Relaxed point defects in Ag2Ga2TeSe3 (C2)

Each is one defect in a periodic cell, named by the atoms that it adds and removes. Nearby atoms may have rearranged, and its site needn't be the most stable one. Unless it was free, the lattice is the bulk crystal's, which may come from another functional.

Zn in place of one Ga atom (Ag24Ga23Se36Te12Zn, charge -1), relaxed in r2SCAN+rVV10:
96
Lattice="-12.629 6.0104 0.09 0.6772 9.0156 10.8746 -0.6772 9.0156 -10.8746" pbc="T T T"
Se -2.113 10.574 -8.15
Se -8.385 13.579 -8.09
Ga -4.008 11.847 -7.523
Ga -10.326 14.92 -7.533
Se -5.899 10.433 -6.948
Se -12.173 13.456 -6.915
Ag -1.471 9.073 -6.122
Ag -7.784 12.055 -6.044
Te -3.496 7.336 -5.42
Te -9.824 10.332 -5.361
Te -3.502 13.336 -5.435
Te -9.825 16.338 -5.392
Ag -5.532 9.055 -4.723
Ag -11.861 12.071 -4.688
Ag -5.526 15.062 -4.729
Ag -11.835 18.1 -4.703
Se -1.139 4.43 -3.906
Se -1.109 10.449 -3.885
Se -7.437 7.444 -3.82
Se -7.438 13.448 -3.827
Ga -2.971 5.894 -3.321
Ga -9.297 8.895 -3.254
Ga -2.963 11.91 -3.337
Ga -9.294 14.914 -3.292
Se -4.905 4.579 -2.681
Se -4.897 10.599 -2.687
Se -4.906 16.612 -2.693
Se -11.234 7.593 -2.64
Se -11.214 13.597 -2.639
Se -11.214 19.615 -2.629
Ga -0.516 2.946 -2.079
Ga -0.522 8.9 -2.112
Ga -6.841 11.898 -2.057
Ga -0.521 14.921 -2.099
Ga -6.842 17.92 -2.059
Ga -6.838 5.894 -2.049
Se -2.373 7.446 -1.553
Se -2.367 13.448 -1.55
Se -8.68 10.439 -1.484
Se -8.686 16.45 -1.504
Ag -4.279 15.057 -0.661
Ag -4.264 3.047 -0.635
Ag -10.576 6.079 -0.579
Ag -4.269 9.062 -0.647
Ag -10.613 12.045 -0.595
Ag -10.591 18.065 -0.597
Te -6.3 7.334 0.046
Te -0.004 10.333 -0.001
Te -6.32 13.344 0.044
Te -0.004 16.369 -0.005
Te -6.315 19.356 0.044
Te -12.616 10.327 0.103
Ag -2.031 6.009 0.66
Ag -2.043 12.057 0.681
Ag -8.372 15.058 0.727
Ag -2.053 18.081 0.692
Ag -8.355 21.079 0.736
Ag -8.357 9.036 0.757
Se -3.941 4.418 1.601
Se -10.258 7.433 1.627
Se -3.956 10.449 1.587
Se -10.262 13.442 1.641
Se -3.963 16.438 1.575
Se -10.266 19.459 1.631
Ga -5.785 5.877 2.141
Ga -5.798 17.911 2.148
Zn -12.119 8.893 2.221
Ga -5.811 11.904 2.154
Ga -12.113 14.893 2.188
Ga -12.108 20.94 2.19
Se -1.428 7.576 2.711
Se -1.413 13.603 2.715
Se -7.739 10.605 2.782
Se -7.737 16.598 2.768
Ga -3.35 8.889 3.349
Ga -9.695 11.896 3.444
Ga -3.346 14.912 3.355
Ga -9.667 17.913 3.406
Se -5.2 7.436 3.915
Se -5.189 13.449 3.924
Se -11.515 10.47 3.983
Se -11.515 16.447 3.961
Ag -0.772 6.053 4.764
Ag -7.111 9.05 4.809
Ag -0.794 12.057 4.754
Ag -7.084 15.08 4.817
Te -2.829 10.333 5.448
Te -9.117 13.37 5.514
Ag -4.858 12.059 6.153
Ag -11.176 15.07 6.201
Se -0.459 7.437 6.994
Se -6.769 10.442 7.04
Ga -2.289 8.916 7.565
Ga -8.611 11.917 7.604
Se -1.683 10.455 9.327
Se -8.01 13.452 9.385

Zn in place of one Ga atom (Ag24Ga23Se36Te12Zn, atomic moments summing to 0.7 μB), relaxed in r2SCAN+rVV10:
96
Lattice="-12.629 6.0104 0.09 0.6772 9.0156 10.8746 -0.6772 9.0156 -10.8746" pbc="T T T"
Se -2.097 10.568 -8.154
Se -8.377 13.57 -8.092
Ga -3.994 11.847 -7.527
Ga -10.312 14.915 -7.525
Se -5.888 10.434 -6.952
Se -12.167 13.46 -6.91
Ag -1.471 9.071 -6.122
Ag -7.778 12.045 -6.048
Te -3.496 7.338 -5.419
Te -9.821 10.333 -5.359
Te -3.502 13.338 -5.434
Te -9.816 16.343 -5.389
Ag -5.533 9.059 -4.727
Ag -11.855 12.07 -4.687
Ag -5.527 15.062 -4.725
Ag -11.831 18.095 -4.698
Se -1.132 4.431 -3.906
Se -1.108 10.445 -3.89
Se -7.433 7.444 -3.826
Se -7.437 13.444 -3.832
Ga -2.97 5.886 -3.324
Ga -9.294 8.891 -3.255
Ga -2.961 11.913 -3.331
Ga -9.285 14.917 -3.283
Se -4.901 4.569 -2.683
Se -4.893 10.592 -2.686
Se -4.906 16.611 -2.691
Se -11.229 7.586 -2.635
Se -11.206 13.595 -2.638
Se -11.216 19.612 -2.63
Ga -0.51 2.94 -2.082
Ga -6.834 5.885 -2.059
Ga -0.512 8.902 -2.111
Ga -6.837 11.901 -2.057
Ga -0.521 14.923 -2.103
Ga -6.84 17.922 -2.06
Se -2.368 7.442 -1.549
Se -8.679 10.436 -1.475
Se -2.366 13.45 -1.542
Se -8.682 16.453 -1.495
Ag -4.283 15.055 -0.662
Ag -4.257 3.042 -0.636
Ag -10.571 6.071 -0.577
Ag -4.26 9.062 -0.648
Ag -10.62 12.029 -0.605
Ag -10.587 18.067 -0.594
Te -6.288 7.324 0.042
Te -0.001 10.338 0
Te -6.321 13.347 0.046
Te 0 16.371 -0.004
Te -6.313 19.361 0.043
Te -12.624 10.329 0.109
Ag -2.023 6.036 0.659
Ag -8.331 9.026 0.747
Ag -2.045 12.055 0.686
Ag -8.377 15.053 0.731
Ag -2.053 18.074 0.696
Ag -8.352 21.077 0.731
Se -3.922 4.422 1.592
Se -10.232 7.431 1.617
Se -3.956 10.445 1.584
Se -10.266 13.434 1.627
Se -3.958 16.436 1.569
Se -10.263 19.462 1.63
Ga -5.777 5.872 2.149
Ga -5.796 17.91 2.144
Zn -12.092 8.883 2.227
Ga -5.81 11.903 2.154
Ga -12.11 14.897 2.19
Ga -12.106 20.938 2.193
Se -1.423 7.578 2.718
Se -1.41 13.6 2.718
Se -7.74 10.599 2.776
Se -7.735 16.597 2.765
Ga -3.35 8.89 3.355
Ga -9.687 11.902 3.439
Ga -3.344 14.908 3.354
Ga -9.664 17.913 3.404
Se -5.199 7.435 3.922
Se -5.19 13.448 3.925
Se -11.505 10.468 3.988
Se -11.508 16.446 3.966
Ag -0.77 6.043 4.763
Ag -7.106 9.056 4.804
Ag -0.787 12.055 4.754
Ag -7.083 15.081 4.812
Te -2.824 10.339 5.449
Te -9.114 13.374 5.511
Ag -4.858 12.055 6.15
Ag -11.177 15.067 6.205
Se -0.461 7.435 6.986
Se -6.768 10.441 7.034
Ga -2.29 8.915 7.564
Ga -8.61 11.912 7.598
Se -1.678 10.453 9.332
Se -8.01 13.448 9.381

One interstitial H atom (Ag12Ga12HSe18Te6, charge +1), loosely relaxed in r2SCAN+rVV10:
49
Lattice="3.4959 -9.0156 5.4148 3.4959 9.0156 5.4148 -5.6373 0 10.9196" pbc="T T T"
Se 1.082 -1.61 3.915
Se 1.151 4.428 3.923
Ag -0.803 0.022 4.817
Te 3.486 -4.663 5.433
Te 3.473 1.329 5.455
Te 3.47 7.33 5.458
Ag 1.439 -2.961 6.161
Ag 1.438 3.046 6.159
Se -0.461 1.421 7.018
Ga 4.006 5.86 7.538
Ga 3.894 -6.033 7.574
Ga 4.004 -0.11 7.562
Se 2.069 -7.453 8.189
Se 2.089 -1.436 8.183
Se 2.069 4.574 8.181
Ga 0.167 5.945 8.747
Ga 0.13 -6.121 8.784
Ga 0.138 -0.14 8.764
Se -1.661 -1.639 9.347
Se 4.585 1.459 9.314
Ag -3.601 -0.075 10.123
Ag 2.733 -2.971 10.214
Ag 2.608 2.997 10.218
Te 0.681 -4.687 10.873
Te 0.592 1.261 10.909
Te 0.644 7.329 10.897
Ag -0.941 3.423 11.407
Ag 4.961 0.093 11.517
Ag -1.356 -2.996 11.594
Se 3.056 -1.531 12.401
H -2.286 2.21 12.448
Se 3.034 4.405 12.401
Se -3.466 1.249 12.515
Ga 1.186 -6.135 12.963
Ga 1.193 -0.13 13.028
Ga 1.207 5.875 12.974
Se -0.739 -7.42 13.644
Se -0.731 -1.474 13.627
Se -0.735 4.581 13.679
Ga -2.677 5.926 14.245
Ga -2.685 -6.122 14.259
Ga -2.641 -0.243 14.386
Se 1.757 -4.484 14.658
Se 1.798 1.423 14.778
Ag -0.121 -2.925 15.725
Ag -0.095 3.007 15.702
Ag 2.15 0.074 17.018
Se 0.235 -1.537 17.909
Se 0.225 4.427 17.892

One interstitial H atom (Ag12Ga12HSe18Te6, charge -1), relaxed in r2SCAN+rVV10:
49
Lattice="3.4959 -9.0156 5.4148 3.4959 9.0156 5.4148 -5.6373 0 10.9196" pbc="T T T"
Se 1.117 -1.496 3.774
Ag -0.811 0.037 4.818
Te 3.418 -4.684 5.443
Te 3.449 1.36 5.403
Ag 1.543 -2.733 6.016
Ag 1.475 3.169 6.11
Se -0.274 -4.479 7
Se -0.4 1.481 6.988
Ga 4.013 5.97 7.395
Ga 3.989 -6.152 7.534
Ga 4.048 -0.044 7.517
Se 2.088 -7.518 8.11
Se 2.142 -1.391 8.175
Se 2.142 4.617 8.187
Ga 0.226 -6.112 8.726
Ga 0.201 -0.07 8.765
Ga 0.19 5.926 8.755
Se 4.575 -4.582 9.259
Se -1.689 -1.464 9.304
Se 4.623 1.51 9.285
Se -1.677 4.495 9.323
Ag 2.719 -2.941 10.254
Ag 2.733 3.106 10.274
Ag -3.792 -0.062 10.363
Te 0.689 -4.704 10.873
Te 0.701 1.355 10.877
Te 0.667 7.316 10.914
Ag 5.226 -0.008 11.384
Ag -1.287 -2.865 11.486
Ag -1.246 3.165 11.611
H -2.913 4.655 12.147
Se 3.151 -1.503 12.409
Se -3.229 1.482 12.416
Se -3.179 -4.486 12.495
Ga 1.229 -6.107 13.007
Ga 1.249 -0.113 12.957
Ga 1.313 5.895 13.01
Ga -2.718 5.463 13.521
Se -0.699 -1.396 13.594
Se -0.683 -7.417 13.694
Se -0.444 4.505 13.768
Ga -2.636 -6.073 14.227
Ga -2.643 -0.062 14.179
Se 1.864 1.459 14.702
Ag -0.187 -2.938 15.682
Ag -0.02 2.951 15.859
Te -2.207 7.063 16.08
Ag 2.239 0.207 16.969
Se 0.286 -1.387 17.818

One interstitial H atom (Ag24Ga24HSe36Te12, atomic moments summing to 0.7 μB), relaxed in r2SCAN+rVV10:
97
Lattice="-12.629 6.0104 0.09 0.6772 9.0156 10.8746 -0.6772 9.0156 -10.8746" pbc="T T T"
Se -2.141 10.573 -8.164
Se -8.377 13.615 -8.105
Ga -4.032 11.954 -7.536
Ga -10.31 14.916 -7.48
Se -5.857 10.476 -6.952
Se -12.163 13.465 -6.917
Ag -1.445 9.059 -6.117
Ag -7.766 12.084 -6.049
Te -3.487 7.36 -5.403
Te -9.819 10.377 -5.38
Te -3.481 13.363 -5.42
Te -9.834 16.34 -5.351
Ag -5.544 9.072 -4.726
Ag -11.854 12.085 -4.678
Ag -5.523 15.094 -4.73
Ag -11.853 18.112 -4.673
Se -1.133 4.457 -3.878
Se -7.458 7.429 -3.901
Se -1.107 10.446 -3.883
Se -7.419 13.468 -3.824
Ga -2.975 5.919 -3.297
Ga -9.287 8.901 -3.31
Ga -2.958 11.904 -3.329
Ga -9.288 14.904 -3.252
Se -11.218 7.586 -2.677
Se -4.883 10.586 -2.679
Se -4.881 16.604 -2.676
Se -4.918 4.652 -2.62
Se -11.217 13.586 -2.618
Se -11.199 19.622 -2.636
Ga -0.52 2.892 -2.13
Ga -6.877 5.972 -2.058
Ga -0.509 8.918 -2.093
Ga -6.81 11.905 -2.067
Ga -0.505 14.928 -2.122
Ga -6.803 17.936 -2.046
Se -2.366 13.474 -1.575
Se -2.379 7.478 -1.531
Se -8.669 10.444 -1.54
Se -8.655 16.469 -1.505
Ag -4.272 3.047 -0.626
Ag -10.599 6.041 -0.642
Ag -4.353 9.006 -0.615
Ag -10.619 12.031 -0.558
Ag -4.3 15.044 -0.633
Ag -10.547 18.089 -0.605
Te -0.035 4.308 -0.003
Te -0.003 16.356 -0.006
Te -6.506 7.459 0.085
Te -6.317 13.302 0.077
Te -12.583 16.365 0.085
Te -6.315 19.368 0.065
Ag -1.944 12.136 0.641
Ag -2.052 18.074 0.638
Ag -2.002 6.119 0.689
Ag -8.267 15.151 0.741
Ag -8.342 21.135 0.689
Ag -8.541 9.315 0.898
Se -3.803 10.449 1.536
H -9.706 10.59 1.476
Se -3.936 4.492 1.552
Se -10.283 7.412 1.604
Se -10.193 13.518 1.584
Se -3.942 16.464 1.576
Se -10.223 19.491 1.613
Ga -5.8 5.944 2.104
Ga -12.155 8.86 2.189
Ga -5.644 11.883 2.158
Ga -12.058 14.934 2.194
Ga -5.781 17.928 2.165
Ga -12.083 20.935 2.182
Se -1.378 13.611 2.736
Se -1.337 7.591 2.758
Se -7.693 16.609 2.831
Se -7.422 10.503 3.007
Ga -9.617 11.635 3.054
Ga -3.266 8.926 3.339
Ga -3.299 14.947 3.357
Ga -9.628 17.947 3.388
Se -5.098 7.428 3.884
Se -11.52 10.398 3.934
Se -5.139 13.483 3.906
Se -11.478 16.491 3.962
Ag -0.732 6.043 4.815
Ag -0.778 12.061 4.782
Ag -7.199 14.926 4.837
Ag -6.957 8.871 5.051
Te -9.213 13.162 5.323
Te -2.833 10.357 5.462
Ag -11.026 15.035 6.13
Ag -4.829 12.165 6.174
Se -0.389 7.483 6.994
Se -6.703 10.494 7.082
Ga -2.276 8.896 7.543
Ga -8.621 11.938 7.519
Se -1.7 10.462 9.304
Se -8.013 13.467 9.321

One Se vacancy (Ag12Ga12Se17Te6, charge +2), relaxed in r2SCAN+rVV10:
47
Lattice="3.4959 -9.0156 5.4148 3.4959 9.0156 5.4148 -5.6373 0 10.9196" pbc="T T T"
Se 1.078 -1.77 4.139
Se 1.187 4.481 4.058
Ag -0.661 0.189 4.755
Ag 1.411 2.808 6.147
Ag 1.737 -3.4 6.272
Se -0.553 1.405 7.085
Ga 3.999 -0.017 7.609
Ga 4 5.891 7.584
Ga 3.392 -5.417 7.701
Se 2.004 4.592 8.02
Se 2.114 -7.365 8.114
Se 2.084 -1.418 8.066
Ga 0.146 5.955 8.734
Ga 0.085 -6.217 8.823
Ga 0.132 -0.185 8.774
Se -1.594 -1.767 9.359
Se 4.529 1.462 9.433
Ag -3.63 -0.247 9.515
Ag 2.54 3.123 10.102
Ag 2.766 -2.813 10.175
Te 0.782 -4.673 10.803
Te 0.822 7.35 10.827
Te 0.591 1.305 10.854
Ag -1.029 3.384 11.314
Ag -1.449 -3.326 11.525
Ag 5.005 -0.009 11.543
Se 3.037 -1.485 12.413
Se 3.051 4.307 12.4
Ga 1.246 5.852 12.913
Ga 1.169 -6.035 12.974
Ga 1.2 -0.039 12.986
Se -0.854 -1.379 13.259
Se -0.812 -7.349 13.448
Se -0.767 4.606 13.557
Ga -2.759 -6.195 14.274
Ga -2.633 5.979 14.306
Se 1.669 -4.358 14.673
Ga -2.41 -0.788 14.903
Se 1.754 1.364 14.859
Ag -0.189 -2.498 15.499
Ag -0.041 3.151 15.576
Te -1.715 -4.785 16.243
Te -2.058 1.315 16.309
Te -1.999 7.431 16.412
Ag 2.187 -0.173 17
Se 0.161 -1.547 17.933
Se 0.093 4.335 17.923

One Se vacancy (Ag12Ga12Se17Te6), relaxed in r2SCAN+rVV10:
47
Lattice="3.4959 -9.0156 5.4148 3.4959 9.0156 5.4148 -5.6373 0 10.9196" pbc="T T T"
Se 1.265 -1.607 3.762
Ag -0.677 -0.041 4.719
Te 3.456 -4.604 5.395
Ag 1.447 3.083 6.037
Ag 1.433 -2.821 6.144
Se -0.47 1.42 6.98
Ga 4.368 -6.147 7.338
Ga 3.973 -0.083 7.428
Ga 4.06 5.831 7.471
Se 2.339 -7.394 8.119
Se 2.089 4.59 8.111
Se 2.05 -1.366 8.232
Ga 0.287 -6.163 8.72
Ga 0.142 5.943 8.7
Ga 0.006 -0.132 8.787
Se 4.674 -4.532 9.19
Se 4.563 1.466 9.231
Se -1.877 -1.582 9.269
Se -1.572 4.396 9.419
Ag 2.707 -3.037 10.217
Ag 2.51 2.929 10.177
Te 0.7 7.355 10.834
Te 0.668 -4.76 10.901
Te 0.317 1.401 10.954
Ag -3.846 0.608 11.374
Ag -1.35 -2.947 11.453
Ag 5.15 0.137 11.464
Se 3.135 -1.493 12.311
Se 3.094 4.375 12.343
Ag -2.063 2.324 12.4
Ga 1.229 -0.1 12.918
Ga 1.225 5.831 12.896
Ga 1.205 -6.137 13.079
Se -0.814 4.516 13.432
Se -0.693 -1.452 13.525
Ga -2.67 -0.026 13.852
Se -0.655 -7.488 13.956
Ga -2.621 5.973 14.15
Ga -2.657 -6.105 14.213
Se 1.934 1.371 14.753
Ag -0.053 -3.038 15.541
Ag -0.111 2.936 15.465
Te -2.23 1.294 16.159
Te -1.961 7.369 16.305
Ag 2.246 0.133 17.18
Se 0.222 -1.519 17.778
Se 0.251 4.349 17.756

One Se vacancy (Ag12Ga12Se17Te6, charge -2), relaxed in r2SCAN+rVV10:
47
Lattice="3.4959 -9.0156 5.4148 3.4959 9.0156 5.4148 -5.6373 0 10.9196" pbc="T T T"
Ga 0.444 2.32 2.53
Se 1.075 -1.509 3.918
Se 1.144 4.474 3.863
Ag -0.84 0.643 4.022
Te 3.461 1.296 5.426
Te 3.341 7.509 5.548
Te 3.491 -4.966 5.698
Ag 1.511 -3.058 6.039
Ag 1.393 3.065 6.08
Se -0.519 1.364 6.862
Ga 4.013 5.953 7.543
Ga 4.012 -0.086 7.574
Se 2.085 -1.456 8.141
Se 2.085 4.58 8.144
Ga 0.162 -0.082 8.712
Ga 0.16 5.953 8.759
Se -1.692 -1.531 9.33
Se 4.696 1.358 9.424
Ag 2.637 -3.06 10.247
Ag 2.782 3.058 10.198
Ag -3.637 0.054 10.268
Te 0.659 -4.971 10.6
Te 0.866 7.504 10.745
Te 0.709 1.294 10.866
Ag -1.228 -3.114 11.419
Ag -1.241 3.144 11.572
Ag 4.967 0.609 12.221
Se 3.083 -1.526 12.375
Se 3.028 4.441 12.432
Se -3.271 -4.554 12.51
Se -3.044 1.396 12.482
Ga 1.203 -6.088 12.876
Ga 1.262 5.991 12.896
Ga 1.121 -0.209 13.007
Se -0.731 -7.396 13.604
Se -0.735 -1.654 13.611
Se -0.731 4.759 13.608
Ga 3.753 2.297 13.782
Ga -2.59 -0.206 14.206
Ga -2.664 -6.087 14.339
Ga -2.718 6.008 14.324
Se 1.805 -4.552 14.704
Se 1.589 1.392 14.73
Ag -0.219 3.138 15.641
Ag -0.243 -3.122 15.807
Ag 2.201 0.039 16.937
Se 0.238 -1.526 17.88

One Se vacancy (Ag12Ga12Se17Te6, charge -1, atomic moments summing to 0.7 μB), relaxed in r2SCAN+rVV10:
47
Lattice="3.4959 -9.0156 5.4148 3.4959 9.0156 5.4148 -5.6373 0 10.9196" pbc="T T T"
Se 1.259 -1.584 3.762
Ag -0.702 -0.032 4.686
Te 3.381 -4.537 5.372
Ag 1.479 3.083 6.008
Ag 1.363 -2.782 6.153
Se -0.465 1.417 6.963
Ga 4.397 -6.142 7.238
Ga 3.967 -0.06 7.427
Ga 4.055 5.855 7.501
Se 2.312 -7.361 8.105
Se 2.09 4.583 8.104
Se 2.051 -1.361 8.245
Ga 0.271 -6.181 8.722
Ga 0.147 5.934 8.706
Ga 0.016 -0.123 8.786
Se 4.654 -4.524 9.174
Se 4.581 1.472 9.241
Se -1.873 -1.567 9.272
Se -1.533 4.355 9.422
Ag 2.709 -3.038 10.228
Ag 2.518 2.923 10.169
Te 0.69 7.347 10.845
Te 0.651 -4.755 10.894
Te 0.341 1.38 10.96
Ag -3.85 0.618 11.362
Ag -1.353 -2.916 11.474
Ag 5.168 0.138 11.468
Se 3.165 -1.495 12.321
Se 3.068 4.376 12.35
Ag -2.056 2.325 12.387
Ga 1.235 -0.137 12.927
Ga 1.209 5.827 12.917
Ga 1.211 -6.134 13.059
Se -0.816 4.514 13.455
Se -0.597 -1.539 13.591
Ga -2.599 -0.06 13.742
Se -0.661 -7.463 13.932
Ga -2.655 -6.067 14.219
Ga -2.638 5.964 14.177
Se 1.902 1.375 14.751
Ag -0.154 2.928 15.503
Ag -0.009 -3.106 15.626
Te -2.242 1.242 16.149
Te -1.955 7.367 16.311
Ag 2.228 0.14 17.17
Se 0.223 -1.517 17.81
Se 0.239 4.37 17.755

One Se vacancy (Ag12Ga12Se17Te6, charge +1, atomic moments summing to 0.7 μB), relaxed in r2SCAN+rVV10:
47
Lattice="3.4959 -9.0156 5.4148 3.4959 9.0156 5.4148 -5.6373 0 10.9196" pbc="T T T"
Se 1.365 4.412 4.024
Se 1.087 -1.773 4.124
Ag -0.695 0.184 4.729
Ag 1.789 -3.355 6.204
Ag 1.424 2.864 6.164
Se -0.521 1.409 7.06
Ga 4.051 -0.004 7.608
Ga 4.029 5.906 7.554
Ga 2.935 -4.988 7.938
Se 2.041 4.61 8.047
Se 2.141 -7.337 8.133
Se 2.126 -1.391 8.099
Ga 0.155 5.969 8.691
Ga 0.084 -6.298 8.792
Ga 0.168 -0.157 8.77
Se -1.569 -1.749 9.312
Se 4.594 1.486 9.407
Ag -3.585 -0.199 9.487
Ag 2.851 -2.974 10.116
Ag 2.568 3.08 10.1
Te 0.749 -4.701 10.774
Te 0.817 7.341 10.805
Te 0.56 1.329 10.864
Ag -1.08 3.42 11.327
Ag -1.46 -3.301 11.486
Ag 5.016 0.06 11.569
Se 3.05 -1.512 12.327
Se 3.065 4.29 12.382
Ga 1.182 -6.047 12.945
Ga 1.215 -0.079 12.95
Ga 1.272 5.832 12.88
Se -0.847 -1.387 13.242
Se -0.809 -7.336 13.395
Se -0.75 4.651 13.561
Ga -2.69 -6.104 14.315
Ga -2.615 6.035 14.346
Se 1.684 -4.356 14.631
Se 1.717 1.337 14.826
Ga -2.364 -0.873 14.966
Ag -0.36 -2.662 15.461
Ag -0.109 3.113 15.547
Te -2.089 1.287 16.307
Te -1.593 -4.973 16.36
Te -1.952 7.518 16.434
Ag 2.184 -0.175 16.978
Se 0.17 -1.566 17.903
Se 0.101 4.33 17.891
